Relaxed point defects in Ti2GaC (P63/mmc)

Each is one defect in a periodic cell, named by the atoms that it adds and removes. Nearby atoms may have rearranged, and its site needn't be the most stable one. Unless it was free, the lattice is the bulk crystal's, which may come from another functional.

As in place of one C atom (AsC23Ga24Ti48), relaxed in r2SCAN:
96
Lattice="-9.2041 -5.314 0 9.2041 -5.314 0 0 0 13.3574" pbc="T T T"
C -1.549 -7.944 0
C 1.549 -7.944 0
C -6.105 -5.314 0
C -3.068 -5.314 0
C 0 -5.314 0
C 3.068 -5.314 0
C 6.105 -5.314 0
C -4.602 -2.657 0
C -1.549 -2.684 0
C 1.549 -2.684 0
C 4.602 -2.657 0
As 0 0 0
Ti -3.084 -7.068 1.146
Ti 0 -7.07 1.145
Ti 3.084 -7.068 1.146
Ti -1.541 -4.45 1.146
Ti 1.541 -4.45 1.146
Ti -4.579 -4.423 1.146
Ti 4.579 -4.423 1.146
Ti -3.081 -1.779 1.145
Ti 3.081 -1.779 1.145
Ti -7.494 -4.327 1.25
Ti 7.494 -4.327 1.25
Ti 0 -1.974 1.25
Ga -4.613 -6.192 3.343
Ga -1.535 -6.213 3.343
Ga 1.535 -6.213 3.343
Ga 4.613 -6.192 3.343
Ga -3.056 -3.537 3.343
Ga 3.056 -3.537 3.343
Ga 0 -8.829 3.351
Ga 0 -3.635 3.379
Ga -6.056 -3.496 3.379
Ga 6.056 -3.496 3.379
Ga -1.558 -0.899 3.351
Ga 1.558 -0.899 3.351
Ti -3.068 -7.082 5.54
Ti 0 -7.084 5.541
Ti 3.068 -7.082 5.54
Ti -7.67 -4.428 5.527
Ti -4.599 -4.43 5.54
Ti -1.537 -4.43 5.54
Ti 1.537 -4.43 5.54
Ti 4.599 -4.43 5.54
Ti 7.67 -4.428 5.527
Ti -3.069 -1.772 5.541
Ti 0 -1.771 5.527
Ti 3.069 -1.772 5.541
C -1.533 -7.973 6.679
C 1.533 -7.973 6.679
C -6.139 -5.314 6.679
C -3.068 -5.314 6.679
C 0 -5.314 6.679
C 3.068 -5.314 6.679
C 6.139 -5.314 6.679
C -4.602 -2.657 6.679
C -1.533 -2.655 6.679
C 1.533 -2.655 6.679
C 4.602 -2.657 6.679
C 0 0 6.679
Ti 0 -8.857 7.83
Ti -4.599 -6.198 7.818
Ti -1.537 -6.198 7.818
Ti 1.537 -6.198 7.818
Ti 4.599 -6.198 7.818
Ti -6.135 -3.542 7.816
Ti -3.068 -3.546 7.818
Ti 0 -3.544 7.816
Ti 3.068 -3.546 7.818
Ti 6.135 -3.542 7.816
Ti -1.534 -0.886 7.83
Ti 1.534 -0.886 7.83
Ga -3.056 -7.091 10.015
Ga 3.056 -7.091 10.015
Ga 0 -6.993 9.979
Ga -7.646 -4.415 10.007
Ga -4.613 -4.436 10.015
Ga -1.535 -4.415 10.015
Ga 1.535 -4.415 10.015
Ga 4.613 -4.436 10.015
Ga 7.646 -4.415 10.007
Ga -3.148 -1.818 9.979
Ga 0 -1.799 10.007
Ga 3.148 -1.818 9.979
Ti 0 -8.654 12.108
Ti -1.71 -0.987 12.108
Ti 1.71 -0.987 12.108
Ti -4.579 -6.205 12.211
Ti -1.541 -6.178 12.211
Ti 1.541 -6.178 12.211
Ti 4.579 -6.205 12.211
Ti -3.084 -3.56 12.211
Ti 0 -3.558 12.213
Ti 3.084 -3.56 12.211
Ti -6.123 -3.535 12.213
Ti 6.123 -3.535 12.213
